Relaxed surfaces of AsSc3Te3 (I4132)

Miller indices refer to the conventional cell with roughly a = 11.4 Å. A slab's termination, or an adsorbate's site, needn't be the most stable one. Unless it was free, the lattice is the bulk crystal's, which may come from another functional.

A (100) slab (8 As, 24 Sc and 24 Te atoms), relaxed in r2SCAN+rVV10:
56
Lattice="11.402 0 0 0 11.402 0 0 0 23.6013" pbc="T T F"
Te 10.055 1.37 6.979
Te 1.347 4.331 6.979
Te 4.23 1.38 7.405
Te 7.172 4.321 7.405
Te 4.279 7.157 7.399
Te 7.123 9.946 7.399
Sc 1.391 1.387 7.596
Sc 10.011 4.314 7.596
Sc 1.304 7.157 7.633
As 9.994 7.157 7.561
As 1.408 9.946 7.561
Sc 10.097 9.946 7.633
Sc 7.288 7.108 7.784
Sc 4.114 9.995 7.784
Sc 4.274 1.364 10.321
Te 7.15 1.42 10.345
Te 4.252 4.281 10.345
Sc 7.128 4.337 10.321
Sc 9.919 7.139 10.302
Sc 1.483 9.964 10.302
Te 1.38 1.47 10.409
Te 10.022 4.231 10.409
Te 1.446 7.064 10.422
As 7.132 7.137 10.444
Sc 4.365 7.181 10.358
Sc 7.037 9.922 10.358
As 4.27 9.966 10.444
Te 9.956 10.039 10.422
As 4.27 1.436 13.157
Te 9.956 1.363 13.179
Sc 7.037 1.48 13.243
Sc 4.365 4.221 13.243
Te 1.446 4.338 13.179
As 7.132 4.265 13.157
Te 10.022 7.171 13.193
Te 1.38 9.932 13.193
Sc 1.483 1.438 13.3
Sc 9.919 4.263 13.3
Te 4.252 7.121 13.256
Sc 7.128 7.065 13.28
Sc 4.274 10.038 13.28
Te 7.15 9.982 13.256
Sc 4.114 1.407 15.817
Sc 7.288 4.294 15.817
As 1.408 1.456 16.04
Sc 10.097 1.456 15.968
Sc 1.304 4.245 15.968
As 9.994 4.245 16.04
Sc 10.011 7.088 16.005
Sc 1.391 10.015 16.005
Te 7.123 1.456 16.202
Te 4.279 4.245 16.202
Te 7.172 7.08 16.196
Te 4.23 10.022 16.196
Te 1.347 7.071 16.623
Te 10.055 10.032 16.623

A (310) slab (12 As, 36 Sc and 36 Te atoms), relaxed in r2SCAN+rVV10:
84
Lattice="11.402 0 0 -5.701 18.0281 0 0 0 25.7633" pbc="T T F"
Te -4.422 16.299 7.291
Te 1.557 16.341 7.324
Te 3.981 10.542 7.564
Te 4.343 1.135 7.91
Sc 4.268 16.591 7.853
Te -1.307 10 8.235
Sc 1.446 0.927 8.446
Sc 7.167 0.991 8.533
As 9.984 1.04 8.485
Sc 1.471 10.316 8.593
Te 1.392 3.713 8.75
Te 7.124 12.579 9.174
Sc 4.33 3.567 9.333
As 7.167 3.599 9.328
Sc 4.142 12.648 9.345
Sc 9.955 3.518 9.403
As 1.375 12.742 9.422
Sc -1.345 12.524 9.539
Te -1.446 6.327 10.078
Te 4.323 6.311 10.08
Sc -4.362 15.309 10.073
Te -1.437 15.33 10.075
Sc 1.485 15.31 10.068
As 4.267 15.33 10.202
Sc 7.102 6.073 10.412
Te 7.103 8.986 11.024
Sc -1.421 9.074 11.033
Sc 4.278 18.023 11.038
Te 1.485 0.01 11.097
Te 7.076 0.006 11.15
Te 1.494 8.99 11.061
Te 4.236 2.661 11.994
Sc 7.144 2.8 11.958
Te 4.29 11.67 11.979
Sc 1.358 11.786 11.985
Sc 7.2 11.759 11.982
Te 10.045 2.714 12.083
As -1.429 11.693 12.066
Te 1.423 5.338 12.845
Sc -1.479 14.349 12.844
As -4.265 14.439 12.777
Sc 4.335 5.418 12.865
Sc -1.479 5.482 12.919
Sc 4.335 14.413 12.898
Te 1.423 14.493 12.919
As 7.137 5.392 12.987
As -1.429 8.138 13.697
Te -1.357 17.117 13.68
Sc 1.358 8.045 13.778
Sc 7.2 8.072 13.782
Te 4.29 8.161 13.785
Sc -4.258 17.031 13.806
Te 4.236 17.17 13.77
Te 1.375 1.797 14.614
Sc 4.278 1.808 14.725
Te 7.186 1.793 14.667
Sc -1.421 10.757 14.731
Te 1.494 10.841 14.702
Te 7.103 10.845 14.739
Sc -4.3 13.758 15.351
As 4.267 4.501 15.561
Sc 1.485 4.521 15.695
Sc 7.04 4.522 15.69
Te 9.965 4.501 15.688
Te -1.446 13.504 15.685
Te 4.323 13.52 15.683
Sc -1.345 7.307 16.224
As 1.375 7.089 16.341
Sc 4.142 7.183 16.418
As -4.235 16.232 16.435
Sc -1.447 16.313 16.36
Sc 4.33 16.264 16.43
Te 7.124 7.252 16.589
Te 1.392 16.118 17.013
Sc 1.466 0.811 17.23
Sc 1.471 9.515 17.17
As 4.283 0.763 17.278
Sc 7.147 0.875 17.318
Te -1.307 9.831 17.529
Te 10.044 0.668 17.854
Sc 4.268 3.24 17.911
Te 3.981 9.289 18.199
Te 1.557 3.49 18.439
Te 6.98 3.532 18.472

A (411) slab (16 As, 48 Sc and 48 Te atoms), relaxed in r2SCAN+rVV10 with the first 40 atoms held:
112
Lattice="16.1248 0 0 -8.0624 17.103 0 0 0 25.7076" pbc="T T F"
Sc -2.016 5.326 10.874
Sc 1.963 5.251 10.927
Sc 0.053 15.653 11.422
As 0 7.126 11.51
Te 4.066 7.126 11.51
Te 8.028 7.126 11.51
As 12.094 7.126 11.51
Sc -4.084 15.753 11.457
Sc 3.978 15.603 11.563
Sc 8.115 15.703 11.598
Sc -2.016 8.927 12.147
Sc 1.963 9.002 12.094
As 2.016 0.475 12.182
Te 6.064 0.483 12.211
Te 10.078 0.508 12.193
Te 14.092 0.5 12.165
Sc 10.131 8.952 12.235
Te 8.045 10.919 12.825
Te -4.014 10.951 12.836
Sc 0.106 2.375 12.854
Sc 3.925 2.375 12.854
Te -0.017 10.935 12.883
Te 4.049 10.902 12.871
Te 10.078 4.243 13.514
As 2.016 4.276 13.526
Te 6.064 4.268 13.497
Te 14.092 4.251 13.543
Sc 2.069 12.902 13.473
Sc 6.047 12.927 13.561
Sc 10.025 12.852 13.614
Sc 0.053 6.151 14.109
Sc 12.041 6.251 14.145
Te -3.997 14.728 14.198
Te -0.035 14.728 14.198
As 4.031 14.728 14.198
As 8.062 14.728 14.198
Sc 3.978 6.101 14.251
Sc 8.115 6.201 14.286
Sc 6.047 16.528 14.834
Sc -6.1 16.603 14.781
Te -4.022 13.534 6.747
Te 0.096 12.967 7.338
Sc 11.865 4.917 7.674
Te 6.057 6.526 7.729
Te -1.974 6.35 7.996
Te 2.003 6.239 8.119
As 10.035 6.457 8.195
Sc -2.038 14.803 8.227
Sc -5.696 14.97 8.327
Sc 1.719 14.899 8.463
Te 3.941 16.561 8.66
Te 8.17 16.613 8.717
Sc 4.077 8.115 8.841
Sc 7.955 8.153 8.869
Te 5.941 10.29 8.933
As -0.102 16.683 8.857
As -3.929 16.775 8.914
Sc 0.205 8.131 9.056
Sc 11.962 8.124 9.063
Te -1.982 10.002 9.38
Sc 9.95 1.263 9.542
Te 8.111 3.382 9.532
As 2.051 9.98 9.534
Te 10.035 10.064 9.505
Sc 6.087 1.364 9.581
Sc 2.094 1.285 9.67
Te 12.118 3.324 9.913
Te -0.009 3.311 10.103
Te 4.048 3.369 10.096
Sc 0.159 11.851 10.064
Sc 3.959 11.746 10.224
Sc 10.026 5.263 10.679
Te -6.034 13.711 10.824
Te -2.039 13.731 10.838
As 2.037 13.756 10.838
Te 6.048 13.778 10.798
Te -2.017 8.087 14.92
Te 2.018 8.146 14.88
Te 6.025 8.109 14.86
As 10.102 8.089 14.869
Sc 2.103 16.552 15.053
Sc -4.125 10.094 15.473
Te 4.045 1.397 15.632
Te 0.004 1.452 15.602
Sc 8.209 9.997 15.643
Te 12.103 1.388 15.732
Sc 2.068 3.467 16.033
Te 8.076 1.38 16.076
Sc 6.013 3.463 16.122
Sc 10.173 3.406 16.152
Te 2.072 11.764 16.202
As 10.078 11.868 16.174
Te 6.07 11.799 16.304
Sc 4.007 13.802 16.687
Sc 8.127 13.806 16.683
As 4.107 5.102 16.814
As 8.006 5.104 16.83
Te -2.165 11.589 16.827
Sc 0.002 13.558 16.759
Sc -4.143 13.656 16.787
Te 0.098 5.26 16.983
Te 12.067 5.322 17.04
Sc 9.794 6.914 17.232
Sc 2.349 6.914 17.382
Sc 6.054 7.03 17.471
As 1.994 15.323 17.508
Te 6.064 15.548 17.587
Te -6.02 15.604 17.591
Te -2.027 15.163 18.207
Sc 0.122 16.732 18.214
Te 8.182 8.852 18.365
Te 4.072 8.328 18.932
